Relaxed surfaces of BaRuO3 (P63/mmc)

Miller indices refer to the conventional cell with roughly a = 5.8 Å, c = 5.0 Å. A slab's termination, or an adsorbate's site, needn't be the most stable one. Unless it was free, the lattice is the bulk crystal's, which may come from another functional.

A (10-10) slab (12 Ba, 36 O and 12 Ru atoms), relaxed in r2SCAN with the first 20 atoms held:
60
Lattice="5.7459 0 0 0 10.1394 0 0 0 29.0696" pbc="T T F"
O 0 1.267 12.934
Ba 2.873 1.267 12.876
O 0 6.337 12.934
Ba 2.873 6.337 12.876
O 1.286 3.802 13.792
O 4.46 3.802 13.792
O 1.286 8.872 13.792
O 4.46 8.872 13.792
Ru 0 0.067 14.535
Ru 0 2.468 14.535
Ru 0 5.137 14.535
Ru 0 7.537 14.535
O 1.386 1.267 15.335
O 4.36 1.267 15.335
O 1.386 6.337 15.335
O 4.36 6.337 15.335
O 0 3.802 16.02
O 0 8.872 16.02
Ba 2.873 3.802 16.193
Ba 2.873 8.872 16.193
O 2.873 1.267 7.951
O 2.873 6.337 7.951
Ba 0 1.267 8.161
Ba 0 6.337 8.161
O 1.563 3.802 8.836
O 4.183 3.802 8.836
O 1.563 8.872 8.836
O 4.183 8.872 8.836
Ru 2.873 0.059 9.536
Ru 2.873 2.476 9.535
Ru 2.873 5.129 9.535
Ru 2.873 7.545 9.536
O 1.476 1.267 10.343
O 4.27 1.267 10.343
O 1.476 6.337 10.343
O 4.27 6.337 10.343
O 2.873 3.802 11.044
O 2.873 8.872 11.044
Ba 0 3.802 11.25
Ba 0 8.872 11.25
Ba 0 1.267 17.82
Ba 0 6.337 17.82
O 2.873 1.268 17.932
O 2.873 6.337 17.932
O 1.58 3.802 18.782
O 4.166 3.802 18.782
O 1.58 8.872 18.782
O 4.166 8.872 18.782
Ru 2.873 0.077 19.546
Ru 2.873 2.458 19.546
Ru 2.873 5.146 19.546
Ru 2.873 7.528 19.546
O 1.432 1.267 20.27
O 4.313 1.267 20.27
O 1.432 6.337 20.27
O 4.313 6.337 20.27
Ba 0 3.802 20.897
Ba 0 8.872 20.898
O 2.873 3.802 20.992
O 2.873 8.872 20.992

A (10-11) slab (12 Ba, 36 O and 12 Ru atoms), relaxed in r2SCAN with the first 24 atoms held:
60
Lattice="5.7459 0 0 0 14.2075 0 0 0 26.4538" pbc="T T F"
O 1.386 3.962 11.451
O 4.36 3.962 11.451
O 1.487 11.066 11.451
O 4.259 11.066 11.451
Ru 0 5.379 11.721
Ru 2.873 12.483 11.721
O 1.286 6.852 12.126
O 4.46 6.852 12.126
O 1.587 13.956 12.126
O 4.159 13.956 12.126
Ba 0 2.199 13.248
Ba 2.873 9.302 13.248
O 2.873 2.158 13.289
O 0 9.262 13.289
Ru 2.873 0.18 13.591
Ru 0 7.284 13.591
O 0 5.291 13.716
O 2.873 12.395 13.716
Ba 2.873 5.17 13.84
Ba 0 12.273 13.84
O 1.487 0.476 15.003
O 4.259 0.476 15.003
O 1.386 7.58 15.003
O 4.36 7.58 15.003
O -0.001 0.158 7.567
O 2.872 7.262 7.567
Ru 0.006 1.81 8.127
Ru 2.879 8.914 8.126
O 1.303 3.195 8.57
O 4.452 3.195 8.571
O 1.58 10.298 8.571
O 4.176 10.298 8.57
Ba 2.873 5.402 9.449
Ba 0 12.506 9.449
O 5.744 5.632 9.748
O 2.871 12.736 9.748
Ru 0.002 3.663 10.018
Ru 2.875 10.767 10.018
O 0.003 1.659 10.126
O 2.876 8.762 10.126
Ba 2.874 1.67 10.503
Ba 0.001 8.773 10.503
Ru 2.872 1.919 15.309
Ru 5.745 9.023 15.309
O 1.496 3.374 15.599
O 4.369 10.477 15.599
O 4.162 3.384 15.785
O 1.289 10.488 15.785
Ba 5.609 5.549 16.509
Ba 2.736 12.653 16.509
Ba 5.703 1.44 17.111
O 2.917 5.631 17.097
Ba 2.831 8.544 17.111
O 0.044 12.735 17.097
O 2.723 1.687 17.231
Ru 2.522 3.809 17.192
O 5.596 8.79 17.231
Ru 5.395 10.913 17.192
O 1.069 3.763 18.275
O 3.942 10.867 18.275

A (10-12) slab (20 Ba, 60 O and 20 Ru atoms, net moment 2 μB), relaxed in r2SCAN with the first 40 atoms held:
100
Lattice="5.7459 0 0 0 22.3381 0 0 0 27.7937" pbc="T T F"
Ru 0 4.633 11.685
Ru 0 15.802 11.685
O 0 6.604 12.028
Ba 2.873 6.656 12.002
O 0 17.773 12.028
Ba 2.873 17.825 12.002
O 1.587 0.255 12.417
O 4.159 0.255 12.417
O 1.587 11.424 12.417
O 4.159 11.424 12.417
O 1.386 4.465 13.118
O 4.36 4.465 13.118
O 1.386 15.634 13.118
O 4.36 15.634 13.118
O 2.873 9.439 13.429
O 2.873 20.608 13.429
Ba 0 9.284 13.507
Ba 0 20.453 13.507
Ru 0 5.722 13.824
Ru 0 16.891 13.824
Ru 2.873 0.199 13.944
Ru 2.873 11.368 13.944
Ba 0 2.222 14.26
O 2.873 2.17 14.287
O 2.873 13.339 14.287
Ba 0 13.391 14.26
O 1.286 6.99 14.676
O 4.46 6.99 14.676
O 1.286 18.159 14.676
O 4.46 18.159 14.676
O 1.487 0.031 15.376
O 4.259 0.031 15.376
O 1.487 11.2 15.376
O 4.259 11.2 15.376
O 0 5.005 15.687
O 0 16.174 15.687
Ba 2.873 4.85 15.766
Ba 2.873 16.019 15.766
Ru 2.873 1.288 16.083
Ru 2.873 12.458 16.083
O 0.121 2.175 8.223
O 5.651 13.348 8.227
O 3.374 8.043 8.282
O 2.377 19.205 8.288
O 1.03 9.56 8.44
O 4.718 20.726 8.44
Ru 0.038 3.566 9.246
Ba 5.648 7.24 9.336
Ru 2.631 9.229 9.296
Ru 5.713 14.733 9.257
Ba 0.101 18.412 9.335
Ru 3.119 20.396 9.298
O 2.934 11.075 9.724
O 2.815 22.241 9.724
Ba 0.029 0.134 10.013
Ba 5.72 11.298 10.015
O 1.277 4.83 10.115
O 4.473 4.777 10.106
O 1.28 15.946 10.117
O 4.462 15.985 10.108
O 1.618 8.697 10.822
O 4.292 8.938 10.765
O 4.133 19.868 10.825
O 1.456 20.104 10.768
O 0.01 2.676 11.091
O 5.74 13.856 11.105
Ba 2.882 2.745 11.54
Ru 2.9 10.143 11.542
Ru 2.847 21.311 11.543
Ba 2.867 13.916 11.557
Ru 5.741 6.915 16.24
Ba 2.866 8.83 16.202
Ru 5.731 18.087 16.237
Ba 2.85 20 16.202
O 0.013 8.924 16.734
O 0.046 20.107 16.738
O 1.546 2.531 16.938
O 4.136 2.557 17.022
O 1.549 13.701 16.959
O 4.14 13.709 17.013
O 4.408 6.686 17.735
O 4.383 17.815 17.724
Ba 5.672 0.308 17.798
O 1.269 6.715 17.778
Ba 5.683 11.47 17.792
O 1.229 17.91 17.781
O 2.768 0.503 17.9
O 2.78 11.662 17.902
Ba 5.707 4.222 18.327
Ba 5.71 15.39 18.319
Ru 5.681 7.959 18.48
Ru 5.602 19.135 18.464
Ru 2.642 2.325 18.676
Ru 2.652 13.472 18.687
O 1.105 2.054 19.526
O 1.12 13.225 19.544
O 5.452 20.468 19.54
O 3.758 3.23 19.644
O 5.609 9.298 19.557
O 3.799 14.342 19.653

A (10-12) slab (20 Ba, 60 O and 20 Ru atoms, net moment 3.5 μB), relaxed in r2SCAN with the first 40 atoms held:
100
Lattice="5.7459 0 0 0 22.3381 0 0 0 27.7937" pbc="T T F"
Ru 0 4.633 11.685
Ru 0 15.802 11.685
O 0 6.604 12.028
Ba 2.873 6.656 12.002
O 0 17.773 12.028
Ba 2.873 17.825 12.002
O 1.587 0.255 12.417
O 4.159 0.255 12.417
O 1.587 11.424 12.417
O 4.159 11.424 12.417
O 1.386 4.465 13.118
O 4.36 4.465 13.118
O 1.386 15.634 13.118
O 4.36 15.634 13.118
O 2.873 9.439 13.429
O 2.873 20.608 13.429
Ba 0 9.284 13.507
Ba 0 20.453 13.507
Ru 0 5.722 13.824
Ru 0 16.891 13.824
Ru 2.873 0.199 13.944
Ru 2.873 11.368 13.944
Ba 0 2.222 14.26
O 2.873 2.17 14.287
O 2.873 13.339 14.287
Ba 0 13.391 14.26
O 1.286 6.99 14.676
O 4.46 6.99 14.676
O 1.286 18.159 14.676
O 4.46 18.159 14.676
O 1.487 0.031 15.376
O 4.259 0.031 15.376
O 1.487 11.2 15.376
O 4.259 11.2 15.376
O 0 5.005 15.687
O 0 16.174 15.687
Ba 2.873 4.85 15.766
Ba 2.873 16.019 15.766
Ru 2.873 1.288 16.083
Ru 2.873 12.458 16.083
O 0.122 2.177 8.222
O 5.635 13.365 8.233
O 3.373 8.043 8.284
O 2.372 19.214 8.285
O 1.028 9.562 8.44
O 4.718 20.729 8.439
Ru 0.038 3.569 9.244
Ba 5.647 7.241 9.341
Ru 2.628 9.231 9.296
Ru 5.712 14.742 9.274
Ba 0.1 18.41 9.347
Ru 3.118 20.4 9.295
O 2.932 11.076 9.725
O 2.818 22.245 9.726
Ba 0.03 0.139 10.011
Ba 5.717 11.306 10.014
O 1.277 4.831 10.112
O 4.472 4.779 10.107
O 1.287 15.952 10.116
O 4.46 16.003 10.118
O 1.617 8.702 10.824
O 4.29 8.942 10.767
O 4.131 19.875 10.824
O 1.457 20.113 10.767
O 0.009 2.677 11.09
O 5.736 13.843 11.106
Ba 2.883 2.754 11.541
Ru 2.9 10.145 11.543
Ru 2.846 21.314 11.544
Ba 2.865 13.925 11.559
Ru 5.74 6.915 16.242
Ba 2.864 8.813 16.197
Ru 5.737 18.082 16.239
Ba 2.85 19.956 16.223
O 0.011 8.925 16.733
O 0.005 20.082 16.701
O 1.548 2.527 16.949
O 4.136 2.546 17.017
O 1.551 13.698 16.954
O 4.138 13.711 17.007
O 4.41 6.68 17.738
O 4.408 17.84 17.711
Ba 5.681 0.284 17.798
O 1.269 6.713 17.783
Ba 5.682 11.471 17.794
O 1.263 17.884 17.763
O 2.776 0.499 17.904
O 2.779 11.667 17.908
Ba 5.703 4.229 18.318
Ba 5.706 15.43 18.327
Ru 5.682 7.961 18.48
Ru 5.672 19.159 18.474
Ru 2.648 2.307 18.686
Ru 2.654 13.474 18.688
O 1.111 2.063 19.533
O 1.119 13.246 19.539
O 5.612 9.302 19.555
O 5.601 20.447 19.606
O 3.797 3.167 19.655
O 3.817 14.317 19.654

A (11-21) slab (20 Ba, 60 O and 20 Ru atoms, net moment 4 μB), relaxed in r2SCAN with the first 32 atoms held:
100
Lattice="9.9522 0 0 0 11.6543 0 0 0 28.2975" pbc="T T F"
Ru 4.976 3.053 12.307
Ru 0 8.88 12.307
O 5.719 1.257 12.768
O 0.743 7.084 12.768
Ba 1.659 4.097 12.899
O 6.577 4.097 12.899
O 1.601 9.924 12.899
Ba 6.635 9.924 12.899
O 0.743 1.109 13.03
O 5.719 6.936 13.03
Ru 4.976 5.141 13.491
Ru 0 10.968 13.491
Ba 3.317 0.475 14.149
O 8.467 0.475 14.149
O 4.176 3.414 14.105
O 3.491 6.302 14.149
Ba 8.293 6.302 14.149
O 9.152 9.241 14.105
O 9.152 3.364 14.193
O 4.176 9.191 14.193
Ru 0 1.636 14.807
Ru 4.976 7.463 14.807
O 5.719 5.668 15.268
O 0.743 11.495 15.268
O 1.601 2.68 15.399
Ba 6.635 2.68 15.399
Ba 1.659 8.508 15.399
O 6.577 8.508 15.399
O 0.743 5.52 15.529
O 5.719 11.347 15.529
Ru 0 3.725 15.99
Ru 4.976 9.552 15.99
O 0.848 3.629 8.025
O 5.737 9.647 8.168
O 4.086 6.398 8.251
O 6.889 7.245 8.256
Ba 1.703 7.318 8.265
O 9.855 0.182 8.551
Ru 9.898 1.98 8.572
Ru 5.223 7.751 8.561
O 9.389 6.115 9.115
O 3.494 8.921 9.144
O 8.571 3.225 9.18
O 3.968 0.329 9.298
Ba 3.339 3.481 9.391
Ba 8.176 9.544 9.365
Ru 0.112 4.403 9.742
Ru 4.862 10.242 9.749
O 0.793 2.516 10.281
O 1.729 5.502 10.261
O 5.736 8.499 10.329
O 6.505 11.288 10.436
O 5.682 2.531 10.543
O 0.787 8.401 10.452
Ba 6.903 5.713 10.585
Ba 1.68 11.484 10.63
Ru 4.963 0.713 10.963
Ru 0.098 6.524 10.958
O 4.216 4.807 11.648
O 9.233 4.757 11.563
O 8.495 7.653 11.632
O 4.156 10.634 11.581
O 3.466 1.896 11.65
O 9.122 10.619 11.676
Ba 8.233 2.06 11.751
Ba 3.295 7.906 11.798
Ba 3.295 4.699 16.499
Ba 8.233 10.544 16.546
O 9.122 1.986 16.621
O 4.216 7.797 16.65
O 3.466 10.709 16.647
O 4.156 1.97 16.717
O 8.495 4.951 16.665
O 9.233 7.847 16.734
Ru 4.963 0.237 17.334
Ru 0.098 6.081 17.34
Ba 1.68 1.12 17.667
Ba 6.903 6.891 17.713
O 0.787 4.203 17.845
O 5.682 10.074 17.755
O 6.505 1.317 17.861
O 5.736 4.106 17.968
O 1.729 7.102 18.037
O 0.793 10.088 18.017
Ru 4.862 2.363 18.548
Ru 0.112 8.202 18.556
Ba 8.176 3.061 18.933
Ba 3.339 9.123 18.907
O 3.968 0.621 18.999
O 8.571 9.38 19.117
O 3.494 3.684 19.153
O 9.389 6.489 19.182
O 9.855 0.768 19.746
Ru 5.223 4.853 19.736
Ru 9.898 10.624 19.726
Ba 1.703 5.287 20.033
O 6.889 5.36 20.041
O 4.086 6.207 20.046
O 5.737 2.958 20.129
O 0.848 8.975 20.272

A (11-21) slab (20 Ba, 60 O and 20 Ru atoms), relaxed in r2SCAN with the first 32 atoms held:
100
Lattice="9.9522 0 0 0 11.6543 0 0 0 28.1669" pbc="T T F"
Ru 0 1.636 12.307
Ru 4.976 7.463 12.307
O 5.719 5.668 12.768
O 0.743 11.495 12.768
O 1.601 2.68 12.899
Ba 6.635 2.68 12.899
Ba 1.659 8.508 12.899
O 6.577 8.508 12.899
O 0.743 5.52 13.03
O 5.719 11.347 13.03
Ru 0 3.725 13.491
Ru 4.976 9.552 13.491
O 9.152 1.997 14.105
Ba 3.317 4.886 14.149
O 8.467 4.886 14.149
O 4.176 7.824 14.105
O 3.491 10.713 14.149
Ba 8.293 10.713 14.149
O 4.176 1.947 14.193
O 9.152 7.775 14.193
Ru 4.976 0.22 14.807
Ru 0 6.047 14.807
O 0.743 4.252 15.268
O 5.719 10.079 15.268
Ba 1.659 1.264 15.399
O 6.577 1.264 15.399
O 1.601 7.091 15.399
Ba 6.635 7.091 15.399
O 5.719 4.104 15.529
O 0.743 9.931 15.529
Ru 4.976 2.308 15.99
Ru 0 8.135 15.99
O 6.55 0.206 7.395
O 1.574 6.033 7.395
O 5.954 2.644 8.118
O 0.979 8.472 8.118
Ru 5.208 0.548 8.397
Ba 6.724 5.542 8.373
Ru 0.231 6.375 8.396
Ba 1.748 11.368 8.374
O 9.247 4.798 8.752
O 4.271 10.624 8.754
O 3.632 1.679 8.893
O 8.608 7.506 8.892
O 4.124 4.801 9.217
O 9.101 10.628 9.217
Ba 8.282 2.087 9.44
Ba 3.306 7.914 9.441
Ru 4.965 3.017 9.683
Ru 9.941 8.844 9.683
O 5.733 1.141 10.179
O 0.756 6.968 10.178
O 0.815 1.095 10.476
O 6.582 4.001 10.456
O 5.791 6.922 10.476
O 1.606 9.828 10.457
Ba 1.702 4.331 10.616
Ba 6.678 10.158 10.616
Ru 4.964 5.097 11.002
Ru 9.94 10.924 11.002
O 4.142 3.305 11.508
O 9.118 9.132 11.508
O 8.401 0.446 11.677
O 9.169 3.363 11.667
O 3.425 6.273 11.677
O 4.192 9.191 11.667
Ba 3.302 0.706 11.799
Ba 8.278 6.533 11.799
O 4.183 0.551 16.631
Ba 8.226 3.336 16.559
O 9.159 6.379 16.631
Ba 3.249 9.163 16.559
O 9.19 0.533 16.718
O 3.504 3.487 16.683
O 4.213 6.36 16.718
O 8.48 9.314 16.683
Ru 5.027 4.645 17.345
Ru 0.051 10.472 17.345
O 5.709 2.813 17.749
Ba 1.773 5.505 17.696
O 0.733 8.64 17.749
Ba 6.75 11.332 17.695
O 6.621 5.737 17.885
O 1.645 11.564 17.885
O 0.724 2.808 17.978
O 5.699 8.634 17.977
Ru 0.022 0.937 18.536
Ru 4.998 6.764 18.536
Ba 3.356 1.594 18.974
Ba 8.332 7.421 18.974
O 8.509 2.147 19.115
O 4.154 5.086 19.059
O 3.533 7.974 19.115
O 9.13 10.913 19.058
Ru 9.852 3.379 19.678
O 9.869 5.185 19.677
Ru 4.877 9.206 19.678
O 4.893 11.012 19.676
O 0.773 1.733 20.216
O 5.75 7.56 20.216
